Relaxed point defects in Hf4NbC5 (R-3m)

Each is one defect in a periodic cell, named by the atoms that it adds and removes. Nearby atoms may have rearranged, and its site needn't be the most stable one. Unless it was free, the lattice is the bulk crystal's, which may come from another functional.

O in place of one C atom (C44Hf36Nb9O), relaxed in r2SCAN:
90
Lattice="4.8847 8.4605 0 -9.7694 0 0 -1.6282 0.9401 13.3025" pbc="T T T"
Nb -6.51 0.001 0.001
Nb -8.138 2.823 0.004
Nb -4.882 2.822 0.001
Nb -6.511 5.641 0.004
Nb -3.253 5.643 0.001
Nb 0.003 5.642 0.005
C -8.138 0.942 1.271
C -4.886 0.94 1.275
C -1.624 0.94 1.273
C -6.512 3.763 1.276
C -3.255 3.766 1.275
C 0.004 3.763 1.275
C -4.882 6.581 1.271
C -1.626 6.582 1.27
C 1.631 6.581 1.275
Hf -6.506 1.887 2.62
Hf -3.255 1.882 2.635
Hf -0.004 1.886 2.622
Hf -4.884 4.696 2.62
Hf -1.626 4.695 2.622
Hf 1.631 4.702 2.622
Hf -3.256 7.523 2.631
Hf 0.008 7.526 2.622
Hf 3.252 7.526 2.622
C -8.139 2.811 3.971
C -4.883 2.822 3.958
C -1.625 2.822 3.958
C -6.501 5.648 3.972
C -0.007 5.648 3.972
C -3.254 5.654 3.976
C -4.873 8.457 3.975
C -1.636 8.456 3.976
C 1.63 8.462 3.958
Hf -4.883 0.941 5.312
Hf -1.625 0.941 5.312
Hf -8.139 0.986 5.273
Hf -6.512 3.763 5.309
Hf -3.254 3.763 5.312
Hf 0.004 3.763 5.309
Hf -4.921 6.56 5.273
Hf -1.588 6.56 5.273
Hf 1.63 6.58 5.309
C -8.139 4.702 6.649
C -9.757 1.866 6.652
C -6.519 1.866 6.652
C -3.254 1.882 6.655
C -4.873 4.717 6.652
C -1.635 4.717 6.652
C -6.492 7.522 6.652
O -3.254 7.522 6.652
C -0.015 7.522 6.652
Hf -8.138 2.82 7.992
Hf -4.88 2.821 7.996
Hf -1.627 2.82 7.996
Hf -6.509 5.642 7.992
Hf -3.254 5.598 8.031
Hf 0.002 5.642 7.993
Hf -4.92 8.484 8.032
Hf -1.587 8.484 8.032
Hf 1.632 8.464 7.996
C -8.138 0.929 9.329
C -4.891 0.936 9.334
C -1.615 0.936 9.332
C -6.509 3.761 9.347
C -3.253 3.773 9.333
C 0.003 3.761 9.347
C -4.871 6.588 9.329
C -1.635 6.588 9.329
C 1.632 6.582 9.347
Hf -9.766 1.888 10.682
Hf -6.507 1.888 10.684
Hf -3.253 1.882 10.683
Hf -8.137 4.701 10.67
Hf -4.886 4.697 10.684
Hf -1.619 4.698 10.683
Hf -6.516 7.518 10.682
Hf -3.252 7.521 10.674
Hf 0.01 7.519 10.683
C -8.137 2.818 12.03
C -4.88 2.821 12.028
C -1.626 2.821 12.029
C -6.506 5.643 12.03
C -3.254 5.641 12.033
C 0.001 5.643 12.031
C -4.882 8.462 12.034
C -1.625 8.463 12.033
C 1.631 8.464 12.029
Nb -11.394 0.941 13.299
Nb -4.881 0.943 13.301
Nb -3.254 3.76 13.301

F in place of one C atom (C44FHf36Nb9), relaxed in r2SCAN:
90
Lattice="4.8847 8.4605 0 -9.7694 0 0 -1.6282 0.9401 13.3025" pbc="T T T"
Nb -8.138 2.824 0.004
Nb -4.881 2.822 0.001
Nb -6.511 5.64 0.004
Nb -3.251 5.647 0.001
Nb -0.001 5.644 0.008
Nb -1.628 8.457 0.001
C -8.137 0.941 1.269
C -4.886 0.94 1.276
C -1.623 0.94 1.275
C -6.511 3.762 1.276
C -3.254 3.766 1.277
C 0.004 3.763 1.275
C -4.881 6.581 1.269
C -1.625 6.582 1.265
C 1.63 6.58 1.275
Hf -6.498 1.89 2.604
Hf -3.255 1.882 2.638
Hf -0.012 1.888 2.607
Hf -4.883 4.687 2.604
Hf -1.627 4.686 2.607
Hf 1.631 4.702 2.603
Hf -3.256 7.524 2.631
Hf 0.016 7.532 2.607
Hf 3.246 7.531 2.607
C -8.138 2.815 3.967
C -4.882 2.822 3.955
C -1.626 2.822 3.955
C -6.504 5.646 3.967
C -0.004 5.646 3.968
C -3.254 5.658 3.98
C -4.869 8.455 3.978
C -1.64 8.454 3.98
C 1.63 8.462 3.955
Hf -8.139 1.048 5.216
Hf -4.974 6.529 5.216
Hf -1.534 6.529 5.216
Hf -4.887 0.939 5.314
Hf -1.621 0.939 5.313
Hf -6.511 3.762 5.308
Hf -3.254 3.768 5.314
Hf 0.003 3.763 5.307
Hf 1.63 6.581 5.307
C 1.631 4.702 6.646
C -9.755 1.861 6.653
C -6.522 1.861 6.652
C -3.254 1.881 6.658
C -4.87 4.722 6.652
C -1.638 4.723 6.652
C -6.486 7.522 6.653
F -3.254 7.522 6.652
C -0.022 7.522 6.652
Hf -8.138 2.816 7.99
Hf -4.881 2.821 7.997
Hf -1.626 2.821 7.997
Hf -6.505 5.645 7.99
Hf -0.001 5.644 7.991
Hf 1.632 8.463 7.997
Hf -3.253 5.536 8.088
Hf -4.974 8.515 8.088
Hf -1.533 8.515 8.088
C -8.139 0.925 9.325
C -4.888 0.938 9.338
C -1.619 0.938 9.337
C -6.51 3.762 9.35
C -3.254 3.769 9.338
C 0.003 3.762 9.349
C -4.868 6.59 9.324
C -1.638 6.589 9.326
C 1.631 6.582 9.349
Hf -9.764 1.898 10.697
Hf -6.508 1.896 10.701
Hf -3.253 1.882 10.701
Hf -8.137 4.701 10.667
Hf -4.894 4.694 10.701
Hf -1.611 4.695 10.698
Hf -6.523 7.512 10.697
Hf -3.251 7.521 10.673
Hf 0.016 7.513 10.698
C -8.138 2.817 12.028
C -4.882 2.822 12.029
C -1.626 2.82 12.03
C -6.506 5.644 12.028
C -3.255 5.642 12.036
C 0 5.643 12.029
C -4.883 8.463 12.039
C -1.627 8.463 12.036
C 1.632 8.464 12.029
Nb -11.391 0.94 13.296
Nb -4.88 0.944 13.301
Nb -3.255 3.759 13.301

B in place of one C atom (BC44Hf36Nb9), relaxed in r2SCAN:
90
Lattice="4.8847 8.4605 0 -9.7694 0 0 -1.6282 0.9401 13.3025" pbc="T T T"
Nb -6.502 0.006 0.008
Nb -0.011 0.006 0.007
Nb -8.141 2.819 0.001
Nb -6.512 5.641 0.001
Nb -3.257 5.628 0.008
Nb 0.001 5.64 0.001
C -8.142 0.947 1.278
C -4.879 0.944 1.275
C -1.634 0.943 1.275
C -6.514 3.761 1.269
C -3.257 3.754 1.275
C 0.001 3.761 1.268
C -4.891 6.577 1.278
C -1.623 6.578 1.277
C 1.628 6.579 1.268
Hf -6.516 1.881 2.637
Hf -3.257 1.881 2.643
Hf 0.001 1.881 2.637
Hf -4.887 4.703 2.637
Hf -1.628 4.703 2.638
Hf 1.627 4.701 2.636
Hf -3.257 7.521 2.633
Hf -0.002 7.519 2.638
Hf 3.257 7.519 2.637
C -8.141 2.821 3.958
C -4.884 2.82 3.957
C -1.63 2.82 3.957
C -6.514 5.64 3.958
C -3.257 5.64 3.957
C 0.001 5.64 3.957
C -4.885 8.461 3.958
C -1.628 8.461 3.957
C 1.627 8.462 3.957
Hf -8.142 0.939 5.313
Hf -4.886 0.94 5.315
Hf -1.627 0.939 5.315
Hf -6.513 3.761 5.314
Hf -3.257 3.761 5.315
Hf 0 3.76 5.314
Hf -4.885 6.582 5.313
Hf -1.63 6.581 5.313
Hf 1.628 6.58 5.314
C -6.512 1.88 6.649
C -3.257 1.88 6.65
C 0 1.88 6.649
C -4.885 4.7 6.649
C -1.628 4.7 6.649
C 1.628 4.701 6.649
C -3.256 7.52 6.649
C 0 7.52 6.649
C 3.256 7.52 6.649
Hf -8.139 2.819 7.988
Hf -4.884 2.82 7.992
Hf -1.63 2.819 7.987
Hf -6.51 5.639 7.988
Hf -3.258 5.639 7.988
Hf 0 5.64 7.989
Hf -4.884 8.46 7.995
Hf -1.628 8.463 7.988
Hf 1.628 8.463 7.987
C -8.136 0.943 9.337
C -4.885 0.941 9.345
C -1.633 0.943 9.337
C -6.512 3.759 9.345
C -3.257 3.76 9.345
C 0.001 3.764 9.341
C -4.884 6.574 9.337
C -1.625 6.579 9.34
C 1.626 6.578 9.341
Hf -9.769 1.906 10.65
Hf -6.514 1.878 10.666
Hf -3.254 1.879 10.666
Hf -8.138 4.698 10.67
Hf -4.884 4.702 10.666
Hf -1.63 4.698 10.671
Hf -6.535 7.507 10.65
Hf -3.233 7.507 10.652
Hf 0.001 7.523 10.671
C -8.138 2.827 12.033
C -4.884 2.82 12.032
C -1.631 2.827 12.032
C -6.518 5.634 12.033
C -3.251 5.634 12.032
C 0 5.641 12.038
C -1.62 8.459 12.032
C 1.621 8.459 12.032
B -4.884 8.46 12.052
Nb -6.516 3.762 13.301
Nb -3.255 3.762 13.301
Nb 0 9.399 13.301

N in place of one C atom (C44Hf36NNb9), relaxed in r2SCAN:
90
Lattice="4.8847 8.4605 0 -9.7694 0 0 -1.6282 0.9401 13.3025" pbc="T T T"
Nb -6.51 0.002 0.001
Nb -3.253 0.002 0
Nb 0.002 0.002 0
Nb -8.139 2.822 0.003
Nb -4.882 2.822 0.001
Nb -1.625 2.821 0
Nb -6.511 5.642 0.002
Nb -3.254 5.642 0.001
Nb 0.004 5.641 0.003
C -8.139 0.942 1.272
C -4.885 0.941 1.272
C -1.625 0.941 1.272
C -6.511 3.762 1.273
C -3.255 3.764 1.273
C 0.003 3.762 1.273
C -4.883 6.582 1.272
C -1.626 6.582 1.271
C 1.63 6.582 1.273
Hf -6.511 1.884 2.631
Hf -3.255 1.882 2.634
Hf 0 1.884 2.632
Hf -4.885 4.701 2.631
Hf -1.626 4.701 2.632
Hf 1.63 4.702 2.632
Hf -3.255 7.523 2.633
Hf 0.003 7.523 2.632
Hf 3.256 7.523 2.632
C -8.139 2.816 3.965
C -4.883 2.822 3.958
C -1.626 2.823 3.958
C -6.506 5.645 3.966
C -3.254 5.649 3.968
C -0.003 5.645 3.966
C -4.877 8.459 3.968
C -1.632 8.459 3.968
C 1.63 8.462 3.958
Hf -8.139 0.948 5.306
Hf -4.882 0.942 5.313
Hf -1.626 0.942 5.312
Hf -6.512 3.763 5.31
Hf -3.254 3.762 5.313
Hf 0.004 3.763 5.311
Hf -4.888 6.579 5.306
Hf -1.62 6.579 5.306
Hf 1.63 6.581 5.311
C -9.761 1.873 6.652
C -6.515 1.873 6.652
C -3.254 1.882 6.653
C -8.138 4.702 6.651
C -4.877 4.711 6.652
C -1.631 4.711 6.652
C -6.499 7.522 6.652
N -3.253 7.523 6.653
C -0.008 7.522 6.652
Hf -8.138 2.822 7.992
Hf -4.88 2.821 7.994
Hf -1.626 2.821 7.994
Hf -6.51 5.642 7.992
Hf -3.253 5.635 7.998
Hf 0.004 5.642 7.992
Hf -4.887 8.465 7.998
Hf -1.619 8.465 7.998
Hf 1.632 8.463 7.994
C -8.138 0.934 9.336
C -4.886 0.939 9.339
C -1.62 0.938 9.339
C -6.509 3.761 9.346
C -3.253 3.767 9.339
C 0.003 3.761 9.346
C -4.875 6.585 9.336
C -1.63 6.585 9.336
C 1.632 6.582 9.346
Hf -9.766 1.883 10.673
Hf -6.507 1.883 10.673
Hf -3.252 1.881 10.673
Hf -8.137 4.701 10.67
Hf -4.881 4.699 10.673
Hf -1.623 4.7 10.673
Hf -6.511 7.521 10.673
Hf -3.252 7.521 10.672
Hf 0.006 7.521 10.673
C -8.137 2.819 12.032
C -4.881 2.821 12.031
C -1.625 2.821 12.032
C -6.508 5.642 12.032
C -3.253 5.641 12.033
C 0.002 5.642 12.033
C -4.881 8.462 12.033
C -1.625 8.463 12.033
C 1.632 8.462 12.031

Si in place of one C atom (C44Hf36Nb9Si), relaxed in r2SCAN:
90
Lattice="4.8847 8.4605 0 -9.7694 0 0 -1.6282 0.9401 13.3025" pbc="T T T"
Nb 1.628 2.828 0.014
Nb 0.009 5.635 0.015
Nb 3.249 5.637 0.014
Nb -6.384 0.074 0.075
Nb -0.131 0.075 0.073
Nb -3.256 5.492 0.075
C -8.141 0.964 1.293
C -4.861 0.954 1.302
C -1.652 0.954 1.303
C -3.257 3.733 1.302
C -6.52 3.764 1.276
C 0.007 3.764 1.275
C -4.906 6.568 1.293
C -1.608 6.569 1.293
C 1.628 6.572 1.275
Hf -3.257 1.88 2.646
Hf 1.628 4.701 2.645
Hf -3.257 7.521 2.625
Hf -6.519 1.887 2.652
Hf 0.004 1.887 2.651
Hf -4.894 4.702 2.652
Hf -1.62 4.702 2.651
Hf 0.002 7.513 2.651
Hf 3.252 7.513 2.651
C -8.141 2.823 3.963
C -4.887 2.822 3.966
C -1.626 2.822 3.966
C -6.516 5.639 3.963
C -3.257 5.641 3.961
C 0.003 5.639 3.964
C -4.885 8.461 3.961
C -1.629 8.461 3.961
C 1.628 8.458 3.966
Hf -8.143 0.937 5.311
Hf -4.886 0.941 5.311
Hf -1.626 0.939 5.313
Hf -6.512 3.76 5.312
Hf -3.258 3.761 5.311
Hf 0 3.759 5.311
Hf -4.882 6.584 5.311
Hf -1.633 6.583 5.308
Hf 1.629 6.581 5.311
C -6.512 1.881 6.645
C -3.258 1.881 6.645
C 0.001 1.88 6.646
C -4.885 4.699 6.645
C -1.629 4.7 6.645
C 1.629 4.7 6.648
C -3.257 7.521 6.643
C 0 7.521 6.645
C 3.257 7.52 6.646
Hf -8.132 2.82 7.971
Hf -4.884 2.82 7.985
Hf -1.637 2.821 7.971
Hf -6.509 5.633 7.971
Hf -3.26 5.632 7.972
Hf 0 5.64 7.97
Hf -4.885 8.461 7.986
Hf -1.623 8.467 7.972
Hf 1.623 8.468 7.971
C -8.129 0.946 9.324
C -4.885 0.943 9.338
C -1.639 0.946 9.323
C -6.509 3.758 9.339
C -3.259 3.759 9.338
C 0 3.781 9.321
C -4.884 6.567 9.324
C -1.611 6.57 9.32
C 1.611 6.57 9.321
Hf -9.768 1.987 10.588
Hf -6.605 7.466 10.588
Hf -3.162 7.466 10.589
Hf -6.509 1.882 10.655
Hf -3.26 1.882 10.655
Hf -8.135 4.696 10.675
Hf -4.884 4.696 10.655
Hf -1.633 4.696 10.675
Hf 0.001 7.527 10.675
C -8.13 2.837 12.033
C -4.884 2.82 12.027
C -1.639 2.835 12.032
C -6.522 5.623 12.033
C -3.247 5.623 12.033
C 0 5.64 12.038
C -1.608 8.461 12.033
C 1.61 8.462 12.032
Si -4.885 8.46 12.054
Nb -6.52 3.764 13.295
Nb -3.25 3.764 13.295
Nb 0 9.393 13.295

H in place of one C atom (C44HHf36Nb9), relaxed in r2SCAN:
90
Lattice="4.8847 8.4605 0 -9.7694 0 0 -1.6282 0.9401 13.3025" pbc="T T T"
Nb -8.139 2.804 0.001
Nb -6.495 5.652 0
Nb -0.011 5.65 0.003
Nb -6.375 0.079 0.064
Nb -0.129 0.079 0.064
Nb -3.252 5.487 0.064
C -8.138 0.931 1.255
C -4.903 0.93 1.276
C -1.606 0.93 1.275
C -6.514 3.764 1.271
C -3.254 3.787 1.275
C 0.009 3.765 1.269
C -4.873 6.586 1.255
C -1.634 6.587 1.254
C 1.632 6.576 1.269
Hf -3.253 1.881 2.6
Hf 1.63 4.703 2.631
Hf -3.255 7.523 2.603
Hf -6.516 1.891 2.651
Hf 0.006 1.891 2.652
Hf -4.893 4.702 2.652
Hf -1.616 4.701 2.654
Hf 0.008 7.514 2.654
Hf 3.252 7.515 2.652
C -8.138 2.82 3.956
C -4.885 2.823 3.963
C -1.623 2.825 3.959
C -6.509 5.643 3.956
C -3.253 5.64 3.961
C 0 5.644 3.956
C -4.883 8.463 3.96
C -1.624 8.462 3.961
C 1.63 8.458 3.959
Hf -8.141 0.936 5.316
Hf -4.881 0.944 5.304
Hf -1.626 0.942 5.311
Hf -6.508 3.761 5.314
Hf -3.255 3.759 5.304
Hf 0 3.761 5.321
Hf -4.878 6.587 5.316
Hf -1.631 6.585 5.315
Hf 1.631 6.585 5.32
C -3.254 7.522 6.649
C -9.766 1.883 6.652
C -6.515 1.879 6.657
C -3.25 1.879 6.655
C -8.139 4.702 6.656
C -4.882 4.707 6.657
C -1.624 4.703 6.66
C -6.511 7.521 6.652
C 0.003 7.52 6.66
Hf -8.132 2.825 7.981
Hf -4.881 2.821 7.995
Hf -1.633 2.825 7.981
Hf -6.509 5.635 7.981
Hf -3.253 5.632 7.982
Hf 0.001 5.643 7.996
Hf -4.883 8.463 8.007
Hf -1.617 8.466 7.982
Hf 1.624 8.467 7.98
C -4.882 0.943 9.342
C -6.51 3.761 9.342
C -3.255 3.761 9.342
C -8.149 0.935 9.363
C -1.615 0.935 9.362
C 0.004 3.744 9.36
C -4.882 6.595 9.363
C -1.639 6.59 9.359
C 1.646 6.59 9.359
Hf -9.766 1.953 10.625
Hf -6.572 7.486 10.624
Hf -3.191 7.486 10.625
Hf -6.512 1.879 10.664
Hf -3.25 1.879 10.664
Hf -8.131 4.697 10.683
Hf -4.881 4.705 10.664
Hf -1.631 4.698 10.686
Hf 0.003 7.529 10.686
C -8.141 2.815 12.03
C -4.881 2.821 12.023
C -1.622 2.813 12.029
C -6.504 5.648 12.03
C -3.261 5.649 12.028
C 0.002 5.642 12.038
H -4.878 8.464 11.966
C -1.635 8.464 12.028
C 1.642 8.463 12.029
Nb -6.527 3.771 13.284
Nb -3.24 3.769 13.286
Nb 0.003 9.386 13.286

Cl in place of one C atom (C44ClHf36Nb9), relaxed in r2SCAN:
90
Lattice="4.8847 8.4605 0 -9.7694 0 0 -1.6282 0.9401 13.3025" pbc="T T T"
Nb -3.256 0.003 0.001
Nb -4.885 2.82 0
Nb -1.63 2.818 0.001
Nb 1.63 2.822 -0.001
Nb -3.254 5.644 0
Nb -0.004 5.642 0.005
Nb 3.256 5.637 -0.001
Nb -1.631 8.457 0
C -8.139 0.94 1.266
C -4.887 0.939 1.272
C -1.628 0.94 1.271
C -6.511 3.759 1.268
C -3.257 3.763 1.272
C -0.001 3.761 1.267
C -4.884 6.579 1.266
C -1.627 6.58 1.262
C 1.627 6.581 1.267
Hf -6.498 1.888 2.595
Hf -3.258 1.881 2.634
Hf -0.017 1.888 2.598
Hf -4.884 4.683 2.595
Hf -1.632 4.682 2.598
Hf 1.628 4.701 2.588
Hf -3.259 7.522 2.618
Hf 0.014 7.532 2.598
Hf 3.241 7.531 2.598
C -8.141 2.838 3.942
C -6.528 5.632 3.942
C 0.015 5.632 3.943
C -4.884 2.82 3.952
C -1.63 2.82 3.952
C -3.257 5.647 3.962
C -4.879 8.458 3.961
C -1.634 8.457 3.962
C 1.628 8.462 3.952
Hf -8.142 1.084 5.181
Hf -5.01 6.509 5.181
Hf -1.504 6.508 5.181
Hf -4.886 0.94 5.31
Hf -1.628 0.94 5.309
Hf -6.513 3.76 5.305
Hf -3.257 3.761 5.31
Hf -0.001 3.76 5.305
Hf 1.628 6.581 5.305
C 1.628 4.7 6.646
C -9.764 1.871 6.651
C -6.518 1.871 6.651
C -3.256 1.88 6.656
C -4.879 4.709 6.651
C -1.634 4.709 6.651
C -6.503 7.52 6.651
Cl -3.256 7.52 6.651
C -0.01 7.521 6.651
Hf -8.141 2.819 7.993
Hf -4.885 2.82 7.997
Hf -1.627 2.82 7.998
Hf -6.512 5.641 7.993
Hf 0 5.64 7.994
Hf 1.629 8.46 7.998
Hf -3.256 5.496 8.121
Hf -5.009 8.533 8.121
Hf -1.503 8.532 8.121
C -8.141 0.933 9.34
C -4.879 6.584 9.34
C -1.633 6.583 9.342
C -4.869 0.949 9.36
C -1.643 0.949 9.359
C -3.256 3.743 9.36
C -6.514 3.761 9.351
C 0.002 3.761 9.351
C 1.629 6.579 9.351
Hf -9.766 1.898 10.704
Hf -6.513 1.897 10.707
Hf -3.256 1.88 10.714
Hf -8.14 4.699 10.669
Hf -4.899 4.692 10.707
Hf -1.611 4.693 10.705
Hf -6.527 7.509 10.704
Hf -3.254 7.519 10.684
Hf 0.015 7.509 10.705
C -8.141 2.818 12.031
C -4.886 2.821 12.034
C -1.627 2.819 12.035
C -6.511 5.641 12.031
C -3.258 5.64 12.037
C 0 5.64 12.031
C -4.885 8.461 12.041
C -1.629 8.462 12.037
C 1.63 8.46 12.035
Nb -6.509 9.398 13.298

S in place of one C atom (C44Hf36Nb9S), relaxed in r2SCAN:
90
Lattice="4.8847 8.4605 0 -9.7694 0 0 -1.6282 0.9401 13.3025" pbc="T T T"
Nb -9.765 0 -0.001
Nb -6.511 -0.001 0.001
Nb -3.254 0.003 0.002
Nb -8.138 2.823 0
Nb -4.882 2.821 0.001
Nb -1.627 2.821 0.002
Nb -6.511 5.64 0
Nb -3.252 5.644 0.001
Nb 0.001 5.643 0.003
C -8.137 0.942 1.267
C -4.883 0.942 1.27
C -1.627 0.942 1.269
C -6.509 3.761 1.269
C -3.255 3.763 1.27
C 0.002 3.762 1.268
C -4.882 6.581 1.267
C -1.625 6.582 1.264
C 1.63 6.583 1.268
Hf -6.5 1.887 2.607
Hf -3.255 1.883 2.633
Hf -0.01 1.887 2.609
Hf -4.882 4.69 2.607
Hf -1.628 4.69 2.609
Hf 1.63 4.702 2.601
Hf -3.255 7.523 2.619
Hf 0.012 7.531 2.609
Hf 3.249 7.53 2.609
C -8.139 2.839 3.942
C -6.525 5.634 3.942
C 0.017 5.634 3.943
C -4.881 2.821 3.952
C -1.627 2.821 3.953
C -3.254 5.641 3.952
C -4.883 8.463 3.951
C -1.625 8.463 3.952
C 1.63 8.464 3.953
Hf -8.139 1.054 5.215
Hf -4.979 6.526 5.215
Hf -1.529 6.526 5.215
Hf -4.879 0.943 5.309
Hf -1.629 0.943 5.309
Hf -6.51 3.762 5.308
Hf -3.254 3.759 5.309
Hf 0.002 3.762 5.309
Hf 1.631 6.583 5.309
C -6.509 1.884 6.652
C -3.254 1.882 6.654
C 0.002 1.884 6.652
C -8.138 4.702 6.65
C -4.883 4.7 6.652
C -1.624 4.7 6.652
S -3.254 7.522 6.652
C 0.005 7.522 6.652
C 3.257 7.522 6.652
Hf -8.138 2.825 7.996
Hf -4.882 2.822 7.996
Hf -1.624 2.822 7.996
Hf -6.513 5.64 7.996
Hf 0.006 5.64 7.996
Hf 1.632 8.461 7.996
Hf -3.253 5.53 8.089
Hf -4.978 8.518 8.09
Hf -1.528 8.518 8.089
C -8.138 0.942 9.353
C -4.867 0.95 9.362
C -1.64 0.95 9.362
C -3.253 3.745 9.362
C -6.511 3.762 9.352
C 0.005 3.762 9.352
C -4.882 6.581 9.353
C -1.624 6.581 9.353
C 1.632 6.58 9.352
Hf -9.764 1.894 10.695
Hf -6.51 1.893 10.697
Hf -3.253 1.881 10.703
Hf -8.137 4.701 10.671
Hf -4.892 4.696 10.697
Hf -1.613 4.696 10.696
Hf -6.519 7.513 10.695
Hf -3.252 7.521 10.685
Hf 0.014 7.514 10.696
C -8.137 2.821 12.034
C -4.883 2.822 12.036
C -1.624 2.821 12.036
C -6.509 5.642 12.034
C -3.255 5.641 12.038
C 0.004 5.641 12.035
C -4.882 8.462 12.04
C -1.626 8.463 12.038
C 1.632 8.461 12.037

P in place of one C atom (C44Hf36Nb9P), relaxed in r2SCAN:
90
Lattice="4.8847 8.4605 0 -9.7694 0 0 -1.6282 0.9401 13.3025" pbc="T T T"
Nb -3.257 0.001 0.003
Nb -4.885 2.82 0
Nb -1.63 2.82 0.003
Nb -3.255 5.642 0
Nb -0.002 5.641 -0.001
Nb -4.883 8.46 0.001
Nb -1.629 8.459 0
C -8.141 0.941 1.265
C -4.884 0.941 1.266
C -1.631 0.942 1.267
C -6.512 3.76 1.265
C -3.257 3.759 1.266
C -0.002 3.761 1.265
C -4.885 6.58 1.265
C -1.629 6.581 1.263
C 1.627 6.582 1.265
Hf -6.505 1.883 2.613
Hf -3.258 1.881 2.634
Hf -0.011 1.884 2.614
Hf -4.883 4.692 2.613
Hf -1.633 4.691 2.614
Hf 1.627 4.701 2.607
Hf -3.258 7.521 2.62
Hf 0.006 7.529 2.614
Hf 3.248 7.528 2.614
C -8.142 2.84 3.936
C -6.531 5.631 3.936
C -3.257 5.633 3.939
C 0.016 5.631 3.937
C -4.893 8.465 3.939
C -1.622 8.465 3.939
C -4.884 2.82 3.951
C -1.631 2.82 3.951
C 1.627 8.463 3.951
Hf -8.142 1.04 5.228
Hf -4.972 6.531 5.228
Hf -1.542 6.531 5.228
Hf -4.882 0.942 5.308
Hf -1.632 0.942 5.307
Hf -6.512 3.76 5.311
Hf -3.257 3.757 5.308
Hf -0.003 3.76 5.311
Hf 1.628 6.583 5.311
C -6.506 1.892 6.651
C -3.257 1.88 6.651
C -0.007 1.892 6.651
C -4.891 4.689 6.651
C -1.622 4.689 6.651
C 1.628 4.7 6.652
P -3.256 7.52 6.651
C 0.013 7.521 6.651
C 3.243 7.52 6.651
Hf -8.141 2.824 7.994
Hf -4.886 2.821 7.991
Hf -1.626 2.821 7.991
Hf -6.516 5.638 7.994
Hf 0.004 5.638 7.995
Hf 1.629 8.458 7.991
Hf -3.256 5.54 8.074
Hf -4.971 8.51 8.074
Hf -1.541 8.51 8.074
C -8.14 0.948 9.363
C -4.867 0.949 9.366
C -1.644 0.949 9.366
C -3.256 3.74 9.366
C -6.514 3.761 9.352
C 0.003 3.761 9.351
C -4.891 6.576 9.363
C -1.62 6.576 9.363
C 1.629 6.578 9.351
Hf -9.765 1.889 10.688
Hf -6.514 1.889 10.689
Hf -3.255 1.879 10.696
Hf -8.14 4.699 10.669
Hf -4.893 4.697 10.689
Hf -1.617 4.697 10.689
Hf -6.519 7.512 10.688
Hf -3.255 7.52 10.682
Hf 0.008 7.513 10.689
C -8.14 2.821 12.036
C -4.885 2.821 12.037
C -1.626 2.82 12.038
C -6.513 5.639 12.036
C -3.256 5.64 12.038
C 0.003 5.639 12.036
C -4.884 8.46 12.04
C -1.628 8.461 12.038
C 1.63 8.459 12.038
Nb -9.768 3.76 13.299
Nb -8.14 6.579 13.299

Se in place of one C atom (C44Hf36Nb9Se), relaxed in r2SCAN:
90
Lattice="4.8847 8.4605 0 -9.7694 0 0 -1.6282 0.9401 13.3025" pbc="T T T"
Nb -9.763 0 0
Nb -3.254 0.004 0.004
Nb -8.137 2.822 -0.001
Nb -4.882 2.822 0.001
Nb -1.628 2.821 0.004
Nb -3.251 5.645 0.001
Nb 0 5.644 0.002
Nb -1.627 8.459 0.001
C -8.137 0.942 1.265
C -4.883 0.942 1.269
C -1.628 0.943 1.268
C -6.508 3.76 1.266
C -3.255 3.762 1.269
C 0.001 3.762 1.265
C -4.881 6.58 1.265
C -1.625 6.582 1.262
C 1.63 6.584 1.265
Hf -6.497 1.888 2.6
Hf -3.255 1.883 2.634
Hf -0.013 1.888 2.602
Hf -4.881 4.687 2.6
Hf -1.629 4.686 2.602
Hf 1.63 4.702 2.589
Hf -3.256 7.523 2.615
Hf 0.015 7.533 2.602
Hf 3.246 7.533 2.602
C -8.139 2.85 3.931
C -6.535 5.628 3.931
C -3.254 5.638 3.944
C 0.026 5.628 3.931
C -4.886 8.465 3.944
C -1.622 8.464 3.945
C -4.88 2.821 3.95
C -1.628 2.821 3.951
C 1.63 8.465 3.951
Hf -8.139 1.084 5.187
Hf -5.006 6.511 5.186
Hf -1.502 6.511 5.186
Hf -4.879 0.944 5.309
Hf -1.629 0.944 5.308
Hf -6.509 3.761 5.308
Hf -3.254 3.759 5.308
Hf 0.001 3.761 5.308
Hf 1.63 6.584 5.308
C -6.506 1.888 6.652
C -3.254 1.882 6.654
C -0.001 1.888 6.652
C -8.138 4.702 6.65
C -4.886 4.695 6.652
C -1.622 4.695 6.652
Se -3.254 7.522 6.652
C 0.01 7.522 6.652
C 3.251 7.522 6.652
Hf -8.138 2.825 7.996
Hf -4.883 2.822 7.996
Hf -1.623 2.822 7.996
Hf -6.513 5.64 7.996
Hf 0.006 5.64 7.996
Hf 1.632 8.46 7.996
Hf -3.253 5.499 8.118
Hf -5.005 8.533 8.118
Hf -1.502 8.533 8.118
C -8.138 0.946 9.36
C -4.858 0.955 9.374
C -1.649 0.955 9.373
C -3.253 3.734 9.374
C -6.512 3.763 9.354
C 0.005 3.763 9.354
C -4.885 6.58 9.36
C -1.621 6.579 9.361
C 1.632 6.579 9.354
Hf -9.763 1.898 10.702
Hf -6.511 1.897 10.704
Hf -3.253 1.881 10.716
Hf -8.137 4.701 10.671
Hf -4.895 4.695 10.705
Hf -1.61 4.696 10.703
Hf -6.522 7.511 10.702
Hf -3.252 7.521 10.689
Hf 0.016 7.511 10.702
C -8.137 2.822 12.036
C -4.884 2.823 12.038
C -1.623 2.821 12.039
C -6.51 5.641 12.036
C -3.255 5.642 12.04
C 0.005 5.641 12.036
C -4.882 8.462 12.043
C -1.626 8.464 12.04
C 1.633 8.46 12.039
Nb -8.138 6.58 13.301
